Relaxed surfaces of Ag2Bi2SeS3 (Imm2)

Miller indices refer to the conventional cell with roughly a = 5.6 Å, b = 5.8 Å, c = 11.6 Å. A slab's termination, or an adsorbate's site, needn't be the most stable one. Unless it was free, the lattice is the bulk crystal's, which may come from another functional.

A (011) slab (6 Ag, 6 Bi, 9 S and 3 Se atoms), relaxed in r2SCAN+rVV10 with the first 8 atoms held:
24
Lattice="5.5776 0 0 2.7888 6.3967 0 0 0 28.469" pbc="T T F"
S 2.789 2.538 12.324
Ag 5.578 2.503 12.342
Bi 2.789 0.033 13.568
S 2.789 6.385 13.59
Bi 2.789 3.892 14.827
S 5.578 3.874 14.836
Se 2.789 1.237 16.145
Ag 5.578 1.307 16.11
S 5.578 6.338 7.267
S 2.789 3.437 7.786
Bi 5.578 3.895 8.263
Ag 2.789 5.802 8.394
Bi 2.789 1.296 9.47
S 5.578 1.372 9.862
Se 5.578 4.911 10.824
Ag 2.789 5.15 11.227
Ag 5.578 4.911 17.302
S 2.789 5.074 17.626
S 5.578 2.314 18.614
Bi 2.789 2.488 18.926
S 5.578 6.26 19.758
Bi 2.789 6.22 19.953
Ag 5.578 3.823 20.765
Se 2.789 3.672 21.398

A (010) slab (8 Ag, 8 Bi, 12 S and 4 Se atoms), relaxed in r2SCAN+rVV10 with the first 16 atoms held:
32
Lattice="5.5776 0 0 0 11.4598 0 0 0 22.9907" pbc="T T F"
S 2.789 0.011 10.074
Se 0 2.877 10.074
Ag 2.789 2.955 10.074
Bi 0 5.842 10.074
S 2.789 5.821 10.074
S 0 8.624 10.074
Bi 2.789 8.674 10.074
Ag 0 11.432 10.074
S 0 0.091 12.917
Bi 2.789 0.112 12.917
Bi 0 2.944 12.917
S 2.789 2.894 12.917
S 0 5.741 12.917
Ag 2.789 5.702 12.917
Se 2.789 8.607 12.917
Ag 0 8.685 12.917
Bi 0 2.961 7.305
Se 2.789 8.605 7.259
Bi 2.789 0.088 7.439
S 0 0.169 7.388
S 2.789 2.892 7.358
Ag 2.789 5.715 7.416
S 0 5.777 7.426
Ag 0 8.591 7.371
S 2.789 0.048 15.565
Ag 2.789 2.861 15.62
Bi 0 5.818 15.552
S 2.789 5.899 15.603
S 0 8.622 15.633
Ag 0 11.445 15.575
Se 0 2.875 15.732
Bi 2.789 8.691 15.685

A (110) slab (6 Ag, 6 Bi, 9 S and 3 Se atoms), relaxed in r2SCAN+rVV10 with the first 8 atoms held:
24
Lattice="6.9782 0 0 -2.4316 6.5408 0 0 0 24.4154" pbc="T T F"
Bi 6.842 0 11.212
S 4.557 1.588 11.212
Ag 2.252 3.191 11.212
Se -0.133 4.849 11.212
S 0.995 1.592 13.203
Bi 5.631 3.22 13.203
S 3.334 4.817 13.203
Ag 0.917 6.497 13.203
Se 4.473 1.352 6.798
Bi 1.965 3.334 7.188
S -0.291 4.639 7.425
Ag 6.565 0.183 7.87
Bi 0.936 6.48 8.841
S 1.237 1.662 9.02
Ag 5.371 2.884 8.954
S 3.236 4.613 9.025
Ag 4.406 6.393 14.973
Se 4.418 1.16 15.33
S -0.179 4.596 15.652
Bi 2.014 2.912 15.761
Ag 4.802 4.308 16.907
S 0.874 0.991 17.034
Bi 0.839 6.302 17.323
S 2.707 4.101 17.945

A (101) slab (6 Ag, 6 Bi, 9 S and 3 Se atoms), relaxed in r2SCAN+rVV10 with the first 8 atoms held:
24
Lattice="5.6872 0 0 -2.8436 6.3725 0 0 0 28.3034" pbc="T T F"
Ag 2.844 0.054 12.245
S 0 0.109 12.272
Bi 0 2.611 13.49
S 2.844 2.701 13.533
Bi 2.844 5.216 14.758
Se 0 5.276 14.787
S 0 1.408 16.006
Ag 2.844 1.516 16.058
S 0 2.543 7.168
Ag 2.844 2.702 7.574
Bi 0 4.995 8.412
S 2.844 5.092 8.583
Bi 0 1.322 9.479
Se 2.844 1.229 9.832
S 0 3.935 10.764
Ag 2.844 3.92 11.112
Ag 0 3.88 17.186
S 2.844 3.783 17.506
S 2.844 0.16 18.397
Bi 0 0.07 18.778
Bi 2.844 2.725 19.911
Ag 0 4.658 19.966
Se 0 2.226 20.653
S 2.844 5.129 20.994

A (001) slab (6 Ag, 6 Bi, 9 S and 3 Se atoms), relaxed in r2SCAN+rVV10 with the first 8 atoms held:
24
Lattice="5.5776 0 0 0 5.6872 0 0 0 28.903" pbc="T T F"
Se 0 0 13.038
Ag 2.789 0 12.96
Bi 0 2.844 12.971
S 2.789 2.844 13.021
S 0 2.844 15.824
Bi 2.789 2.844 15.803
Ag 0 0 15.943
S 2.789 0 15.904
Bi 2.789 0 7.229
Se 2.789 2.844 7.325
S 0 0 7.362
Ag 0 2.844 7.462
S 2.789 0 9.848
Bi 0 0 10.063
S 0 2.844 10.225
Ag 2.789 2.844 10.175
Bi 2.789 0 18.743
Se 2.789 2.844 18.659
Ag 0 2.844 18.856
S 0 0 18.967
S 2.789 0 21.482
Ag 2.789 2.844 21.509
Bi 0 0 21.573
S 0 2.844 21.578

A (010) slab (12 Ag, 12 Bi, 18 S and 6 Se atoms), relaxed in r2SCAN+rVV10 with the first 16 atoms held:
48
Lattice="5.5776 0 0 0 11.4598 0 0 0 28.6779" pbc="T T F"
S 0 0.091 12.917
Bi 2.789 0.112 12.917
Bi 0 2.944 12.917
S 2.789 2.894 12.917
S 0 5.741 12.917
Ag 2.789 5.702 12.917
Se 2.789 8.607 12.917
Ag 0 8.685 12.917
S 2.789 0.011 15.761
Se 0 2.877 15.761
Ag 2.789 2.955 15.761
Bi 0 5.842 15.761
S 2.789 5.821 15.761
S 0 8.624 15.761
Bi 2.789 8.674 15.761
Ag 0 11.432 15.761
Se 2.789 8.544 7.087
Bi 0 2.95 7.172
Bi 2.789 0.137 7.301
S 0 5.774 7.293
S 0 0.14 7.441
S 2.789 2.888 7.428
Ag 0 8.753 7.422
Ag 2.789 5.723 7.452
Bi 2.789 8.603 9.837
Se 0 2.867 9.885
Bi 0 5.829 9.917
S 2.789 11.454 9.888
S 2.789 5.834 10.199
S 0 8.603 10.167
Ag 2.789 2.942 10.251
Ag 0 11.424 10.254
Ag 2.789 5.694 18.424
Ag 0 8.672 18.427
S 0 0.104 18.479
S 2.789 2.873 18.511
Bi 2.789 0.099 18.761
Bi 0 2.873 18.84
S 0 5.724 18.79
Se 2.789 8.597 18.793
S 2.789 5.87 21.237
S 0 8.618 21.25
Ag 0 11.453 21.225
Ag 2.789 3.023 21.256
S 2.789 0.044 21.384
Bi 0 5.867 21.377
Bi 2.789 8.68 21.506
Se 0 2.814 21.591
